Relaxed structures: Pna21 MgGeN2(100) on P42/mcm AgTaF6(102)

2 cells of MgGeN2(100) on 1 of AgTaF6(102), with [001] along [010]; the film is strained by +2.9% and −4.1% in the plane and −0.1% along its normal. The learned potential PET-MAD placed the film on the substrate, for up to three pairs of terminations. DFT then relaxed up to 6 Å on each side of the interface, with the rest of the substrate held and the rest of the film rigid, and the same atoms of each slab alone.

The interface (12 Ag, 72 F, 28 Ge, 28 Mg, 56 N and 12 Ta atoms), relaxed in r2SCAN+rVV10:
208
Lattice="4.9509 0 0 0 13.5685 0 0 0 51.84" pbc="T T F"
F 3.425 0.678 6.682
F 1.529 7.424 6.663
F 3.648 5.95 7.66
F 1.317 12.745 7.662
F 3.524 8.758 7.827
F 1.431 1.985 7.861
Ta 2.535 0.473 8.309
Ta 2.424 7.249 8.292
Ag 0.07 3.769 8.63
Ag 4.858 10.542 8.644
F 1.269 5.816 8.827
F 3.698 12.606 8.822
F 1.169 8.448 9.147
F 3.79 1.662 9.179
F 1.616 0.422 10.004
F 3.34 7.22 9.99
F 3.346 4.402 10.201
F 1.604 11.178 10.199
F 1.073 3.183 10.946
F 3.873 9.955 10.949
F 1.515 5.771 11.594
F 3.441 12.544 11.586
Ag 0.061 0.762 11.72
Ag 4.875 7.537 11.727
Ta 2.458 4.142 11.87
Ta 2.49 10.922 11.87
F 3.405 2.506 12.1
F 1.541 9.286 12.102
F 3.829 5.083 12.79
F 1.121 11.867 12.79
F 1.516 3.879 13.498
F 3.435 10.664 13.498
F 1.516 1.138 13.616
F 3.435 7.923 13.616
F 1.121 6.719 14.324
F 3.829 13.504 14.324
F 3.435 2.539 14.928
F 1.516 9.323 14.928
Ta 2.475 0.923 15.249
Ag 0 4.315 15.249
Ta 2.475 7.708 15.249
Ag 0 11.1 15.249
F 3.435 6.091 15.57
F 1.516 12.876 15.57
F 1.121 1.911 16.175
F 3.829 8.696 16.175
F 3.435 0.708 16.883
F 1.516 7.492 16.883
F 1.516 4.751 17.001
F 3.435 11.536 17.001
F 3.829 3.548 17.709
F 1.121 10.332 17.709
F 3.435 6.152 18.313
F 1.516 12.936 18.313
Ag 0 1.144 18.634
Ta 2.475 4.536 18.634
Ag 0 7.928 18.634
Ta 2.475 11.32 18.634
F 1.516 2.92 18.956
F 3.435 9.704 18.956
F 1.121 5.524 19.56
F 3.829 12.309 19.56
F 3.435 4.321 20.268
F 1.516 11.105 20.268
F 3.435 1.58 20.386
F 1.516 8.364 20.386
F 1.121 0.377 21.094
F 3.829 7.161 21.094
F 3.498 9.798 21.62
F 1.478 2.98 21.658
Ta 2.462 1.396 22.006
Ag 0.034 4.87 21.991
Ta 2.518 8.222 21.998
Ag 0.088 11.661 22.038
F 3.386 13.356 22.398
F 1.556 6.649 22.465
F 3.805 2.358 22.945
F 1.195 9.205 22.951
F 1.463 1.212 23.648
F 3.536 8.054 23.623
F 3.51 5.2 23.8
F 1.577 11.857 23.883
F 3.874 11.142 24.112
F 1.26 4.423 24.157
F 3.236 13.386 25.335
Ag 4.946 8.14 25.448
Ag 0.131 1.351 25.501
Ta 2.594 4.856 25.452
F 1.929 6.658 25.496
Ta 2.608 11.562 25.475
F 3.597 3.21 25.576
F 1.634 9.903 25.733
F 4.448 5.764 25.869
F 0.788 12.426 26.016
F 4.077 10.246 26.227
F 1.145 3.579 26.31
Mg 4.921 4.78 27.527
N 2.776 4.961 27.568
Mg 4.905 11.558 27.568
N 2.799 11.797 27.559
N 2.953 1.317 27.987
N 3.035 8.081 27.999
Ge 4.712 1.399 28.114
Ge 4.795 8.176 28.07
Mg 2.356 3.19 28.517
Ge 2.403 6.447 28.546
N 0.554 6.589 28.516
Mg 2.46 9.965 28.509
Ge 2.335 13.252 28.554
N 0.486 13.39 28.566
N 0.398 9.796 28.726
N 0.305 3.014 28.753
N 2.81 6.352 30.389
N 2.789 13.147 30.387
Mg 4.886 6.482 30.505
Ge 4.822 9.901 30.537
Mg 4.862 13.267 30.544
Ge 4.777 3.124 30.559
N 2.945 3.248 30.587
N 2.985 10.039 30.572
Mg 2.392 1.405 31.349
N 0.495 4.672 31.264
Ge 2.337 4.815 31.325
Mg 2.418 8.187 31.338
N 0.511 11.45 31.263
Ge 2.35 11.597 31.32
N 0.327 8.331 31.448
N 0.308 1.552 31.455
N 2.804 4.944 33.132
N 2.804 11.728 33.132
Mg 4.877 4.788 33.22
Mg 4.877 11.572 33.22
Ge 4.806 1.42 33.263
Ge 4.806 8.204 33.263
N 2.968 1.273 33.35
N 2.968 8.057 33.35
N 0.493 6.636 33.984
N 0.493 13.42 33.984
Mg 2.401 3.12 34.112
Ge 2.332 6.488 34.071
Mg 2.401 9.905 34.112
Ge 2.332 13.272 34.071
N 0.328 2.965 34.2
N 0.328 9.749 34.2
N 2.803 6.357 35.876
N 2.803 13.141 35.876
Ge 4.807 3.096 36.005
Mg 4.877 6.513 35.964
Ge 4.807 9.88 36.005
Mg 4.877 13.297 35.964
N 2.968 3.244 36.092
N 2.968 10.028 36.092
N 0.491 4.665 36.726
N 0.491 11.449 36.726
Ge 2.33 4.813 36.812
Ge 2.33 11.597 36.812
Mg 2.402 1.396 36.855
N 0.329 1.552 36.943
Mg 2.402 8.18 36.855
N 0.329 8.336 36.943
N 2.804 4.944 38.617
N 2.804 11.728 38.617
Ge 4.806 1.42 38.748
Mg 4.877 4.788 38.705
Ge 4.806 8.204 38.748
Mg 4.877 11.572 38.705
N 2.968 1.273 38.835
N 2.968 8.057 38.835
N 0.493 6.636 39.469
N 0.493 13.42 39.469
Mg 2.401 3.12 39.597
Ge 2.332 6.488 39.556
Mg 2.401 9.905 39.597
Ge 2.332 13.272 39.556
N 0.328 2.965 39.685
N 0.328 9.749 39.685
N 2.796 6.36 41.373
N 2.796 13.144 41.373
Ge 4.828 3.083 41.495
Mg 4.875 6.513 41.459
Ge 4.828 9.867 41.495
Mg 4.875 13.297 41.459
N 2.985 3.243 41.561
N 2.985 10.027 41.561
N 0.49 4.668 42.206
N 0.49 11.452 42.206
Mg 2.408 1.432 42.287
Ge 2.318 4.788 42.255
Mg 2.408 8.216 42.287
Ge 2.318 11.573 42.255
N 0.315 1.532 42.418
N 0.315 8.317 42.418
N 2.805 4.93 44.108
N 2.805 11.714 44.108
N 2.994 1.321 44.32
Ge 4.855 1.527 44.297
Mg 4.869 4.747 44.254
N 2.994 8.105 44.32
Ge 4.855 8.311 44.297
Mg 4.869 11.531 44.254
Ge 2.218 6.548 44.658
Ge 2.218 13.332 44.658
N 0.485 6.635 44.885
N 0.485 13.419 44.885
Mg 2.334 3.114 45.106
Mg 2.334 9.898 45.106
N 0.311 3.018 45.178
N 0.311 9.802 45.178

The strained slab of Pna21 MgGeN2(100) alone (28 Ge, 28 Mg and 56 N atoms), relaxed in r2SCAN+rVV10:
112
Lattice="4.9509 0 0 0 13.5685 0 0 0 30.72" pbc="T T F"
N 2.789 4.888 6.589
N 2.79 11.672 6.589
Mg 4.812 4.795 6.657
Mg 4.812 11.579 6.657
N 2.96 1.281 6.906
N 2.96 8.065 6.906
Ge 4.697 1.363 7.096
Ge 4.697 8.148 7.096
N 0.517 6.586 7.45
N 0.518 13.37 7.45
Mg 2.396 3.162 7.514
Ge 2.38 6.38 7.469
Mg 2.396 9.946 7.514
Ge 2.38 13.164 7.469
N 0.336 2.982 7.66
N 0.336 9.767 7.66
N 2.788 6.377 9.353
N 2.788 13.161 9.353
Ge 4.794 3.116 9.506
Mg 4.876 6.479 9.473
Ge 4.794 9.9 9.505
Mg 4.876 13.263 9.473
N 2.965 3.239 9.564
N 2.965 10.023 9.564
N 0.505 4.665 10.204
N 0.505 11.45 10.204
Mg 2.401 1.395 10.306
Ge 2.35 4.826 10.27
Mg 2.401 8.18 10.306
Ge 2.35 11.61 10.27
N 0.32 1.546 10.398
N 0.32 8.331 10.398
N 2.804 4.942 12.084
N 2.804 11.726 12.084
Ge 4.806 1.419 12.215
Mg 4.877 4.787 12.172
Ge 4.806 8.203 12.215
Mg 4.877 11.571 12.172
N 2.967 1.271 12.301
N 2.967 8.055 12.301
N 0.493 6.634 12.935
N 0.493 13.418 12.935
Ge 2.332 6.486 13.022
Ge 2.332 13.27 13.022
Mg 2.401 3.119 13.063
Mg 2.401 9.903 13.063
N 0.328 2.963 13.151
N 0.328 9.747 13.151
N 2.803 6.355 14.827
N 2.803 13.14 14.827
Mg 4.876 6.511 14.915
Mg 4.876 13.296 14.915
Ge 4.807 3.094 14.956
N 2.968 3.243 15.043
Ge 4.807 9.878 14.956
N 2.968 10.027 15.043
N 0.491 4.663 15.677
N 0.491 11.447 15.677
Mg 2.402 1.394 15.806
Ge 2.33 4.811 15.763
Mg 2.402 8.178 15.806
Ge 2.33 11.596 15.763
N 0.329 1.55 15.894
N 0.329 8.334 15.894
N 2.804 4.942 17.568
N 2.804 11.726 17.568
Ge 4.806 1.419 17.7
Mg 4.877 4.787 17.657
Ge 4.806 8.203 17.7
Mg 4.877 11.571 17.657
N 2.967 1.271 17.786
N 2.967 8.055 17.786
N 0.493 6.634 18.42
N 0.493 13.418 18.42
Mg 2.401 3.119 18.548
Ge 2.332 6.486 18.507
Mg 2.401 9.903 18.548
Ge 2.332 13.27 18.507
N 0.328 2.963 18.636
N 0.328 9.747 18.636
N 2.795 6.358 20.324
N 2.795 13.143 20.324
Ge 4.828 3.082 20.447
Mg 4.875 6.511 20.41
Ge 4.828 9.866 20.447
Mg 4.875 13.295 20.41
N 2.985 3.241 20.513
N 2.985 10.026 20.513
Mg 2.408 1.43 21.239
N 0.49 4.666 21.157
Ge 2.318 4.787 21.207
Mg 2.408 8.214 21.239
N 0.49 11.45 21.157
Ge 2.318 11.571 21.207
N 0.315 1.531 21.37
N 0.315 8.315 21.37
N 2.805 4.929 23.059
N 2.805 11.713 23.059
Ge 4.855 1.525 23.248
Mg 4.869 4.746 23.205
Ge 4.855 8.31 23.248
Mg 4.869 11.53 23.205
N 2.994 1.32 23.271
N 2.994 8.104 23.271
Ge 2.218 6.546 23.61
Ge 2.218 13.33 23.61
N 0.485 6.633 23.836
N 0.485 13.417 23.836
N 0.311 3.016 24.129
Mg 2.334 3.113 24.057
N 0.311 9.8 24.129
Mg 2.334 9.897 24.057
